Relaxed structures from a DFT study of interstitial F at the 30° Shockley partial in Si (Fd-3m)

They can include metastable forms and reference structures, such as a clean host or a free molecule. Learned potentials proposed many of the starting structures, and made any amorphous part.

The defect in the dipole's cell (FSi576, charge -1), relaxed in r2SCAN:
577
Lattice="20.5541 -18.8822 0.9265 19.5229 18.8822 -0.7957 0 0 15.3992" pbc="T T T"
Si 11.99 9.028 -0.317
Si 27.567 9.819 -0.261
Si 16.495 5.888 -0.154
Si 25.378 6.672 -0.18
Si 25.36 9.02 -0.186
Si 14.23 9.81 -0.204
Si 14.255 12.178 -0.183
Si 16.548 3.532 -0.086
Si 23.22 3.531 -0.076
Si 23.168 5.883 -0.13
Si 18.72 6.668 -0.127
Si 18.703 9.024 -0.142
Si 20.926 9.807 -0.138
Si 20.937 12.164 -0.108
Si 23.157 12.949 -0.132
Si 16.497 12.953 -0.118
Si 23.194 15.305 -0.064
Si 21.013 2.741 -0.049
Si 16.557 15.313 -0.043
Si 18.799 16.107 -0.017
Si 12.383 -0.414 0.148
Si 18.918 -0.398 0.088
Si 14.553 0.388 0.075
Si 21.124 0.388 0.068
Si 19.054 -2.75 0.187
Si 12.428 -2.78 0.273
Si 25.754 -2.745 0.25
Si 28.088 -6.664 0.404
Si 10.29 -6.036 0.439
Si 10.289 -3.727 0.441
Si 30.326 -3.457 0.429
Si 30.324 -5.845 0.503
Si 8.05 -6.73 0.56
Si 5.878 -2.773 0.674
Si 32.603 -2.746 0.804
Si 5.955 -0.393 0.851
Si 3.791 0.409 0.943
Si 39.539 -0.407 1.077
Si 37.343 0.398 1.129
Si 32.877 -0.404 1.163
Si 4.069 2.763 1.165
Si 6.337 3.528 1.248
Si 6.381 5.893 1.324
Si 33.131 3.618 1.405
Si 33.139 5.957 1.467
Si 8.63 6.647 1.521
Si 30.906 2.931 1.552
Si 28.703 6.702 1.615
Si 28.692 9.045 1.637
Si 10.875 9.84 1.583
Si 9.19 -0.625 1.723
Si 30.834 0.616 1.664
Si 10.952 2.692 1.682
Si 13.134 5.877 1.681
Si 26.502 5.895 1.734
Si 15.354 9.029 1.733
Si 24.25 9.8 1.747
Si 28.769 -0.413 1.843
Si 24.346 2.744 1.848
Si 13.175 3.515 1.764
Si 26.545 3.542 1.78
Si 19.838 5.881 1.806
Si 15.364 6.668 1.756
Si 22.054 6.665 1.795
Si 22.034 9.018 1.783
Si 17.586 9.81 1.779
Si 24.253 12.148 1.774
Si 17.605 12.169 1.809
Si 19.834 12.954 1.826
Si 17.676 2.743 1.861
Si 19.892 3.526 1.865
Si 19.887 15.311 1.9
Si 22.113 16.107 1.884
Si 15.6 -0.402 2.047
Si 22.278 -0.401 1.987
Si 11.25 0.367 2.045
Si 17.803 0.391 2.008
Si 24.485 0.392 1.95
Si 17.961 -16.115 2.095
Si 20.19 -15.32 2.08
Si 20.183 -3.536 2.119
Si 15.731 -2.755 2.136
Si 22.401 -2.753 2.125
Si 20.243 -12.963 2.153
Si 15.828 -12.153 2.2
Si 22.473 -12.18 2.172
Si 15.827 -9.805 2.23
Si 22.491 -9.82 2.202
Si 18.044 -9.025 2.196
Si 24.724 -9.042 2.25
Si 18.021 -6.673 2.186
Si 24.712 -6.681 2.228
Si 13.575 -5.908 2.248
Si 20.239 -5.89 2.177
Si 13.533 -3.555 2.199
Si 26.899 -3.533 2.215
Si 11.389 -9.066 2.349
Si 26.944 -5.895 2.304
Si 9.173 -2.885 2.332
Si 29.127 -2.72 2.284
Si 29.202 -9.854 2.405
Si 11.378 -6.728 2.374
Si 31.446 -6.66 2.465
Si 6.942 -5.956 2.501
Si 6.964 -3.618 2.548
Si 33.694 -5.905 2.66
Si 33.741 -3.539 2.735
Si 7.259 0.364 2.701
Si 36.004 -2.771 2.816
Si 2.72 -0.407 2.86
Si 0.53 0.4 2.911
Si 36.222 -0.408 3.036
Si 34.035 0.406 3.131
Si 7.482 2.704 3.155
Si 34.176 2.779 3.304
Si 32.035 6.708 3.42
F 30.903 0.52 3.482
Si 9.752 3.432 3.539
Si 29.81 3.639 3.537
Si 9.754 5.823 3.479
Si 29.808 5.972 3.539
Si 11.99 9.029 3.533
Si 11.988 6.648 3.579
Si 14.228 9.814 3.646
Si 27.58 9.81 3.582
Si 14.316 2.734 3.729
Si 27.651 2.76 3.708
Si 16.49 5.883 3.696
Si 23.177 5.883 3.716
Si 18.716 6.666 3.722
Si 25.388 6.674 3.665
Si 18.702 9.023 3.705
Si 25.366 9.024 3.66
Si 20.926 9.808 3.71
Si 14.25 12.184 3.671
Si 20.943 12.165 3.739
Si 16.492 12.956 3.735
Si 23.166 12.951 3.714
Si 27.764 0.403 3.83
Si 21.022 2.741 3.797
Si 16.541 3.525 3.765
Si 23.23 3.53 3.769
Si 16.546 15.316 3.814
Si 23.216 15.308 3.78
Si 18.786 16.108 3.837
Si 18.954 -0.398 3.923
Si 25.57 -0.401 3.913
Si 21.157 0.389 3.902
Si 21.279 -16.115 3.996
Si 16.873 -15.315 4.041
Si 23.522 -15.322 4.023
Si 19.061 -2.751 4.034
Si 14.443 0.385 3.955
Si 16.916 -12.957 4.11
Si 23.58 -12.963 4.099
Si 19.138 -12.173 4.086
Si 19.149 -9.816 4.118
Si 21.374 -9.034 4.124
Si 21.356 -6.677 4.11
Si 16.907 -5.894 4.112
Si 23.583 -5.898 4.139
Si 16.853 -3.542 4.059
Si 23.529 -3.54 4.07
Si 12.421 -2.776 4.129
Si 25.754 -2.75 4.109
Si 12.231 -0.431 4.053
Si 25.823 -12.189 4.166
Si 12.51 -9.839 4.243
Si 25.847 -9.821 4.188
Si 14.716 -9.033 4.166
Si 14.697 -6.683 4.16
Si 28.088 -9.04 4.303
Si 28.091 -6.66 4.256
Si 10.246 -5.915 4.295
Si 10.23 -3.554 4.304
Si 30.332 -3.44 4.292
Si 8.047 -6.725 4.407
Si 30.328 -5.835 4.353
Si 5.919 -2.793 4.515
Si 6.134 -0.431 4.639
Si 32.623 -2.745 4.668
Si 3.927 0.391 4.746
Si 39.481 -0.405 4.945
Si 37.285 0.4 5.007
Si 4.088 2.755 5.004
Si 33.027 -0.429 5.112
Si 6.351 3.518 5.081
Si 6.39 5.886 5.165
Si 30.964 0.614 5.281
Si 33.145 3.629 5.271
Si 33.147 5.964 5.33
Si 8.635 6.646 5.366
Si 10.875 9.842 5.431
Si 10.924 2.678 5.547
Si 30.935 2.927 5.466
Si 13.125 5.867 5.533
Si 28.7 6.708 5.49
Si 28.691 9.049 5.494
Si 13.159 3.5 5.617
Si 26.538 3.545 5.634
Si 26.498 5.897 5.585
Si 15.358 6.661 5.605
Si 22.056 6.665 5.639
Si 15.353 9.024 5.58
Si 22.034 9.017 5.629
Si 17.585 9.806 5.627
Si 24.249 9.797 5.594
Si 24.249 12.145 5.626
Si 17.681 2.743 5.706
Si 24.34 2.745 5.701
Si 19.896 3.528 5.71
Si 19.84 5.882 5.651
Si 17.609 12.165 5.654
Si 19.838 12.953 5.671
Si 19.895 15.31 5.741
Si 22.123 16.108 5.723
Si 22.255 -0.402 5.85
Si 28.911 -0.387 5.801
Si 17.827 0.391 5.828
Si 24.454 0.393 5.823
Si 20.182 -15.319 5.933
Si 15.632 -0.403 5.852
Si 17.952 -16.114 5.95
Si 20.238 -12.962 6.005
Si 22.469 -12.176 6.024
Si 18.045 -9.024 6.048
Si 18.02 -6.672 6.04
Si 20.237 -5.891 6.029
Si 13.539 -3.558 6.046
Si 20.18 -3.536 5.971
Si 15.736 -2.756 5.977
Si 22.396 -2.754 5.976
Si 11.096 0.347 5.993
Si 15.834 -12.149 6.053
Si 15.829 -9.802 6.083
Si 22.49 -9.817 6.053
Si 24.724 -9.038 6.102
Si 24.715 -6.676 6.079
Si 13.58 -5.911 6.089
Si 26.907 -3.524 6.071
Si 11.389 -9.07 6.171
Si 11.382 -6.733 6.173
Si 26.948 -5.888 6.155
Si 29.142 -2.717 6.16
Si 29.203 -9.854 6.254
Si 31.444 -6.657 6.319
Si 9.146 -2.873 6.309
Si 6.936 -5.96 6.353
Si 6.946 -3.623 6.426
Si 33.692 -5.904 6.52
Si 33.734 -3.538 6.607
Si 35.999 -2.769 6.678
Si 2.774 -0.404 6.653
Si 0.579 0.399 6.715
Si 7.096 0.393 6.652
Si 36.201 -0.408 6.947
Si 9.146 -0.621 6.965
Si 7.453 2.723 7.025
Si 34.012 0.42 7.085
Si 34.176 2.788 7.174
Si 9.748 5.829 7.332
Si 32.028 6.726 7.275
Si 9.737 3.441 7.395
Si 29.817 3.604 7.426
Si 29.816 5.95 7.402
Si 11.985 6.649 7.429
Si 11.991 9.028 7.381
Si 27.566 9.818 7.426
Si 16.496 5.887 7.543
Si 25.378 6.672 7.515
Si 25.359 9.02 7.509
Si 14.232 9.807 7.494
Si 14.259 12.174 7.517
Si 14.33 2.734 7.574
Si 21.014 2.741 7.647
Si 27.641 2.775 7.563
Si 16.548 3.531 7.611
Si 23.221 3.532 7.62
Si 23.168 5.884 7.565
Si 18.72 6.668 7.569
Si 18.703 9.024 7.554
Si 20.927 9.807 7.559
Si 20.938 12.164 7.589
Si 16.501 12.95 7.581
Si 23.158 12.949 7.564
Si 23.195 15.305 7.633
Si 27.782 0.427 7.694
Si 16.563 15.309 7.658
Si 18.806 16.105 7.683
Si 21.29 -16.116 7.837
Si 12.382 -0.414 7.846
Si 18.918 -0.398 7.781
Si 25.59 -0.399 7.75
Si 14.552 0.388 7.773
Si 21.124 0.388 7.757
Si 16.875 -15.313 7.901
Si 23.532 -15.325 7.863
Si 23.585 -12.966 7.942
Si 19.139 -12.172 7.94
Si 16.846 -3.537 7.911
Si 23.53 -3.538 7.92
Si 19.053 -2.75 7.885
Si 16.917 -12.956 7.966
Si 25.828 -12.196 8.01
Si 19.151 -9.815 7.969
Si 25.848 -9.827 8.036
Si 14.711 -9.03 8.018
Si 21.375 -9.032 7.975
Si 14.688 -6.681 8.013
Si 21.358 -6.676 7.96
Si 16.899 -5.891 7.963
Si 23.584 -5.895 7.989
Si 12.427 -2.781 7.971
Si 25.754 -2.747 7.961
Si 12.496 -9.811 8.096
Si 28.087 -6.664 8.109
Si 10.289 -6.036 8.136
Si 10.287 -3.727 8.139
Si 28.086 -9.043 8.153
Si 30.323 -5.843 8.211
Si 30.328 -3.455 8.159
Si 8.05 -6.73 8.251
Si 5.879 -2.773 8.37
Si 32.599 -2.719 8.526
Si 5.955 -0.393 8.546
Si 3.791 0.409 8.637
Si 39.572 -0.411 8.772
Si 37.389 0.398 8.829
Si 4.069 2.763 8.863
Si 6.337 3.528 8.946
Si 32.82 -0.375 8.978
Si 6.381 5.892 9.023
Si 33.116 3.614 9.13
Si 33.136 5.953 9.178
Si 8.63 6.646 9.22
Si 28.684 6.742 9.318
Si 28.682 9.074 9.335
Si 10.877 9.836 9.281
Si 9.188 -0.624 9.42
Si 10.952 2.692 9.381
Si 30.906 2.887 9.355
Si 13.135 5.877 9.379
Si 26.493 5.907 9.434
Si 15.356 9.026 9.431
Si 24.249 9.801 9.443
Si 24.334 2.749 9.549
Si 13.175 3.515 9.462
Si 26.529 3.556 9.488
Si 19.836 5.883 9.502
Si 15.366 6.665 9.454
Si 22.053 6.667 9.491
Si 22.033 9.019 9.48
Si 17.588 9.807 9.478
Si 24.253 12.149 9.471
Si 17.609 12.165 9.508
Si 19.838 12.951 9.525
Si 17.676 2.744 9.558
Si 19.891 3.529 9.561
Si 19.892 15.307 9.599
Si 22.118 16.105 9.583
Si 15.599 -0.401 9.744
Si 22.255 -0.4 9.684
Si 28.822 -0.379 9.657
Si 11.249 0.366 9.744
Si 17.802 0.392 9.702
Si 24.452 0.396 9.653
Si 17.976 -16.114 9.796
Si 20.199 -15.318 9.779
Si 20.18 -3.536 9.819
Si 15.731 -2.754 9.835
Si 22.396 -2.753 9.825
Si 20.247 -12.961 9.853
Si 15.826 -12.154 9.904
Si 22.476 -12.178 9.871
Si 15.826 -9.806 9.931
Si 22.492 -9.819 9.902
Si 18.043 -9.025 9.896
Si 18.02 -6.673 9.886
Si 24.712 -6.679 9.929
Si 13.575 -5.904 9.947
Si 20.237 -5.89 9.877
Si 13.532 -3.552 9.898
Si 26.899 -3.528 9.925
Si 30.885 0.623 9.95
Si 11.386 -9.059 10.049
Si 24.724 -9.041 9.95
Si 26.942 -5.891 10.007
Si 9.173 -2.885 10.03
Si 29.122 -2.707 10.01
Si 29.202 -9.854 10.105
Si 11.377 -6.722 10.073
Si 31.449 -6.664 10.167
Si 6.942 -5.955 10.195
Si 6.963 -3.617 10.245
Si 33.698 -5.907 10.357
Si 33.747 -3.542 10.432
Si 7.256 0.363 10.4
Si 36.015 -2.775 10.514
Si 2.733 -0.409 10.56
Si 0.549 0.399 10.61
Si 36.293 -0.419 10.732
Si 34.126 0.386 10.82
Si 7.481 2.703 10.855
Si 34.204 2.767 11.001
Si 32.026 6.722 11.119
Si 9.752 3.431 11.239
Si 29.781 3.725 11.235
Si 9.754 5.822 11.178
Si 29.785 6.034 11.239
Si 11.992 9.025 11.232
Si 11.989 6.646 11.278
Si 14.23 9.809 11.344
Si 27.571 9.828 11.282
Si 14.317 2.735 11.428
Si 27.642 2.776 11.407
Si 16.491 5.883 11.396
Si 23.169 5.888 11.415
Si 18.717 6.666 11.422
Si 25.378 6.682 11.365
Si 18.703 9.023 11.406
Si 25.361 9.031 11.36
Si 20.927 9.807 11.41
Si 14.254 12.177 11.366
Si 20.944 12.164 11.44
Si 23.167 12.95 11.414
Si 16.496 12.95 11.434
Si 27.686 0.411 11.542
Si 21.014 2.744 11.496
Si 16.542 3.526 11.465
Si 23.219 3.536 11.468
Si 16.554 15.309 11.51
Si 23.217 15.307 11.481
Si 18.793 16.104 11.536
Si 18.943 -0.396 11.622
Si 25.515 -0.398 11.611
Si 21.14 0.392 11.6
Si 21.286 -16.115 11.696
Si 16.889 -15.312 11.74
Si 23.526 -15.321 11.724
Si 19.058 -2.749 11.733
Si 14.445 0.386 11.654
Si 16.922 -12.956 11.81
Si 23.583 -12.962 11.799
Si 19.142 -12.171 11.786
Si 19.151 -9.814 11.817
Si 21.375 -9.033 11.824
Si 21.355 -6.677 11.81
Si 16.907 -5.892 11.811
Si 23.58 -5.897 11.839
Si 16.852 -3.54 11.759
Si 23.524 -3.541 11.771
Si 12.421 -2.774 11.829
Si 25.742 -2.742 11.812
Si 12.233 -0.429 11.753
Si 25.824 -12.189 11.866
Si 12.51 -9.829 11.943
Si 25.848 -9.821 11.888
Si 14.716 -9.027 11.866
Si 14.697 -6.679 11.86
Si 28.087 -9.04 12.003
Si 28.092 -6.662 11.956
Si 10.245 -5.91 11.995
Si 10.229 -3.55 12.004
Si 30.341 -3.457 11.989
Si 8.042 -6.713 12.107
Si 30.33 -5.844 12.054
Si 5.921 -2.795 12.216
Si 6.136 -0.433 12.342
Si 32.627 -2.738 12.35
Si 30.929 0.613 12.416
Si 3.929 0.39 12.451
Si 39.511 -0.41 12.647
Si 32.984 -0.406 12.706
Si 37.326 0.397 12.702
Si 4.088 2.754 12.706
Si 6.351 3.518 12.781
Si 33.134 3.619 12.942
Si 6.39 5.886 12.865
Si 33.142 5.956 13.018
Si 30.933 2.872 13.053
Si 8.635 6.645 13.066
Si 10.877 9.837 13.131
Si 10.925 2.678 13.247
Si 13.126 5.867 13.233
Si 28.68 6.745 13.187
Si 28.681 9.076 13.197
Si 13.16 3.5 13.318
Si 26.521 3.557 13.325
Si 26.488 5.909 13.285
Si 15.359 6.661 13.305
Si 22.055 6.665 13.343
Si 15.352 9.024 13.281
Si 22.033 9.017 13.332
Si 17.586 9.805 13.328
Si 24.248 9.799 13.298
Si 24.249 12.147 13.329
Si 28.976 -0.358 13.386
Si 17.681 2.745 13.407
Si 24.326 2.751 13.4
Si 19.895 3.529 13.412
Si 19.839 5.883 13.354
Si 17.609 12.165 13.356
Si 19.839 12.952 13.373
Si 19.895 15.31 13.443
Si 22.123 16.107 13.425
Si 22.228 -0.403 13.549
Si 17.828 0.393 13.532
Si 24.414 0.397 13.517
Si 17.965 -16.115 13.647
Si 20.191 -15.317 13.633
Si 15.633 -0.402 13.554
Si 20.243 -12.959 13.704
Si 15.83 -12.152 13.747
Si 22.472 -12.173 13.724
Si 18.044 -9.024 13.747
Si 18.018 -6.672 13.739
Si 20.235 -5.892 13.729
Si 13.539 -3.555 13.747
Si 20.177 -3.538 13.671
Si 15.737 -2.755 13.677
Si 22.391 -2.754 13.677
Si 11.097 0.347 13.694
Si 15.827 -9.804 13.78
Si 22.492 -9.814 13.752
Si 24.726 -9.034 13.801
Si 24.719 -6.672 13.778
Si 13.58 -5.907 13.789
Si 26.917 -3.513 13.764
Si 29.151 -2.69 13.833
Si 11.387 -9.063 13.871
Si 11.381 -6.727 13.873
Si 26.953 -5.88 13.853
Si 29.203 -9.856 13.953
Si 31.446 -6.665 14.016
Si 9.147 -2.873 14.011
Si 6.936 -5.959 14.059
Si 6.946 -3.622 14.13
Si 33.693 -5.91 14.211
Si 33.738 -3.545 14.284
Si 36 -2.772 14.368
Si 2.775 -0.405 14.361
Si 0.579 0.398 14.427
Si 7.097 0.392 14.355
Si 36.199 -0.41 14.608
Si 9.148 -0.621 14.667
Si 34.012 0.421 14.676
Si 7.453 2.723 14.725
Si 34.175 2.785 14.843
Si 29.817 3.597 15.016
Si 9.748 5.829 15.032
Si 32.027 6.724 14.962
Si 9.737 3.441 15.095
Si 29.815 5.944 15.062
Si 11.985 6.649 15.13
Si 27.643 2.773 15.238
Si 27.772 0.422 15.276
Si 14.329 2.734 15.275
Si 25.578 -0.399 15.411
Si 21.291 -16.116 15.54
Si 16.874 -15.313 15.59
Si 23.532 -15.325 15.565
Si 23.586 -12.966 15.643
Si 19.138 -12.172 15.637
Si 16.846 -3.537 15.611
Si 23.53 -3.538 15.617
Si 16.916 -12.956 15.659
Si 25.829 -12.196 15.71
Si 19.151 -9.815 15.667
Si 25.849 -9.826 15.735
Si 14.711 -9.03 15.715
Si 21.375 -9.032 15.674
Si 14.688 -6.681 15.712
Si 21.359 -6.676 15.659
Si 16.899 -5.891 15.663
Si 23.585 -5.895 15.687
Si 12.495 -9.813 15.792
Si 28.087 -9.043 15.851
